Relaxed structures: P4/mmm MnPt(001) on F-43m InP(110)

3 cells of MnPt(001) on 2 of InP(110), with [110] along [1-10]; the film is strained by +4.2% and −1.8% in the plane and −1.3% along its normal. The learned potential PET-MAD placed the film on the substrate, for up to three pairs of terminations. DFT then relaxed up to 6 Å on each side of the interface, with the rest of the substrate held and the rest of the film rigid, and the same atoms of each slab alone.

The interface (22 In, 24 Mn, 22 P and 24 Pt atoms), relaxed in r2SCAN+rVV10:
92
Lattice="4.162 0 0 0 11.772 0 0 0 50.4" pbc="T T F"
P 2.079 4.235 7.451
P 2.079 10.121 7.451
In 4.16 5.468 8.112
In 4.16 11.354 8.112
In 2.084 2.93 9.671
In 2.084 8.816 9.671
P 0.002 1.466 9.771
P 0.002 7.352 9.771
P 2.082 4.383 11.805
P 2.082 10.269 11.805
In 0.002 5.865 11.865
In 0.002 11.752 11.865
P 0 1.472 13.912
In 2.081 2.943 13.912
P 0 7.358 13.912
In 2.081 8.829 13.912
In 0 0 15.992
P 2.081 4.415 15.992
In 0 5.886 15.992
P 2.081 10.3 15.992
P 0 1.472 18.073
In 2.081 2.943 18.073
P 0 7.358 18.073
In 2.081 8.829 18.073
In 0 0 20.154
P 2.081 4.415 20.154
In 0 5.886 20.154
P 2.081 10.3 20.154
P 0 1.472 22.236
In 2.081 2.943 22.236
P 0 7.358 22.236
In 2.081 8.829 22.236
In 4.113 0 24.287
P 2.123 4.421 24.323
In 0.053 5.885 24.285
P 2.044 10.306 24.325
P 3.94 1.452 26.34
P 0.228 7.342 26.333
In 1.832 2.991 26.416
In 2.338 8.883 26.424
In 0.907 0.2 28.296
In 3.312 6.089 28.306
P 1.219 3.916 28.813
P 2.996 9.8 28.817
Mn 3.19 3.895 30.345
Mn 1.031 9.781 30.349
Mn 3.077 0.032 30.418
Mn 1.07 2.018 30.416
Mn 1.142 5.922 30.419
Mn 3.148 7.905 30.42
Pt 1.047 0.019 32.158
Pt 3.149 1.993 32.151
Pt 1.073 3.955 32.225
Pt 3.173 5.904 32.158
Pt 1.069 7.879 32.156
Pt 3.149 9.842 32.226
Mn 3.139 0.043 34.01
Mn 1.069 1.979 34.007
Mn 3.152 3.956 34.007
Mn 1.082 5.928 34.01
Mn 3.146 7.865 34.008
Mn 1.072 9.843 34.008
Pt 1.069 0.031 35.804
Pt 3.15 1.993 35.804
Pt 1.069 3.955 35.804
Pt 3.15 5.917 35.804
Pt 1.069 7.879 35.804
Pt 3.15 9.841 35.804
Mn 3.15 0.031 37.605
Mn 1.069 1.993 37.605
Mn 3.15 3.955 37.605
Mn 1.069 5.917 37.605
Mn 3.15 7.879 37.605
Mn 1.069 9.841 37.605
Pt 1.069 0.031 39.406
Pt 3.15 1.993 39.406
Pt 1.069 3.955 39.406
Pt 3.15 5.917 39.406
Pt 1.069 7.879 39.406
Pt 3.15 9.841 39.406
Mn 3.15 0.031 41.207
Mn 1.069 1.993 41.207
Mn 3.15 3.955 41.207
Mn 1.069 5.917 41.207
Mn 3.15 7.879 41.207
Mn 1.069 9.841 41.207
Pt 1.069 0.031 43.007
Pt 3.15 1.993 43.007
Pt 1.069 3.955 43.007
Pt 3.15 5.917 43.007
Pt 1.069 7.879 43.007
Pt 3.15 9.841 43.007

The strained slab of P4/mmm MnPt(001) alone (24 Mn and 24 Pt atoms), relaxed in r2SCAN+rVV10:
48
Lattice="4.162 0 0 0 11.772 0 0 0 25.92" pbc="T T F"
Mn 3.151 0.04 6.671
Mn 1.07 2.002 6.671
Mn 3.151 3.964 6.671
Mn 1.07 5.926 6.671
Mn 3.151 7.888 6.671
Mn 1.07 9.85 6.671
Pt 1.07 0.04 8.421
Pt 3.151 2.002 8.421
Pt 1.07 3.964 8.421
Pt 3.151 5.926 8.421
Pt 1.07 7.888 8.421
Pt 3.151 9.85 8.421
Mn 3.151 0.04 10.263
Mn 1.07 2.002 10.263
Mn 3.151 3.964 10.263
Mn 1.07 5.926 10.263
Mn 3.151 7.888 10.263
Mn 1.07 9.85 10.263
Pt 1.07 0.04 12.06
Pt 3.151 2.002 12.06
Pt 1.07 3.964 12.06
Pt 3.151 5.926 12.06
Pt 1.07 7.888 12.06
Pt 3.151 9.85 12.06
Mn 3.151 0.04 13.86
Mn 1.07 2.002 13.86
Mn 3.151 3.964 13.86
Mn 1.07 5.926 13.86
Mn 3.151 7.888 13.86
Mn 1.07 9.85 13.86
Pt 1.07 0.04 15.661
Pt 3.151 2.002 15.661
Pt 1.07 3.964 15.661
Pt 3.151 5.926 15.661
Pt 1.07 7.888 15.661
Pt 3.151 9.85 15.661
Mn 3.151 0.04 17.462
Mn 1.07 2.002 17.462
Mn 3.151 3.964 17.462
Mn 1.07 5.926 17.462
Mn 3.151 7.888 17.462
Mn 1.07 9.85 17.462
Pt 1.07 0.04 19.263
Pt 3.151 2.002 19.263
Pt 1.07 3.964 19.263
Pt 3.151 5.926 19.263
Pt 1.07 7.888 19.263
Pt 3.151 9.85 19.263

The strained slab of P4/mmm MnPt(001) alone (24 Mn and 24 Pt atoms), relaxed in r2SCAN+rVV10:
48
Lattice="4.162 0 0 0 11.772 0 0 0 25.92" pbc="T T F"
Pt 3.099 0.205 6.73
Pt 1.018 2.167 6.73
Pt 3.099 4.129 6.73
Pt 1.018 6.091 6.73
Pt 3.099 8.053 6.73
Pt 1.018 10.015 6.73
Mn 1.018 0.205 8.395
Mn 3.099 2.167 8.395
Mn 1.018 4.129 8.395
Mn 3.099 6.091 8.395
Mn 1.018 8.053 8.395
Mn 3.099 10.015 8.395
Pt 3.099 0.205 10.272
Pt 1.018 2.167 10.272
Pt 3.099 4.129 10.272
Pt 1.018 6.091 10.272
Pt 3.099 8.053 10.272
Pt 1.018 10.015 10.272
Mn 1.018 0.204 12.06
Mn 3.099 2.167 12.06
Mn 1.018 4.129 12.06
Mn 3.099 6.091 12.06
Mn 1.018 8.053 12.06
Mn 3.099 10.015 12.06
Pt 3.099 0.204 13.86
Pt 1.018 2.167 13.86
Pt 3.099 4.129 13.86
Pt 1.018 6.091 13.86
Pt 3.099 8.053 13.86
Pt 1.018 10.015 13.86
Mn 1.018 0.204 15.661
Mn 3.099 2.167 15.661
Mn 1.018 4.129 15.661
Mn 3.099 6.091 15.661
Mn 1.018 8.053 15.661
Mn 3.099 10.015 15.661
Pt 3.099 0.204 17.462
Pt 1.018 2.167 17.462
Pt 3.099 4.129 17.462
Pt 1.018 6.091 17.462
Pt 3.099 8.053 17.462
Pt 1.018 10.015 17.462
Mn 1.018 0.204 19.263
Mn 3.099 2.167 19.263
Mn 1.018 4.129 19.263
Mn 3.099 6.091 19.263
Mn 1.018 8.053 19.263
Mn 3.099 10.015 19.263
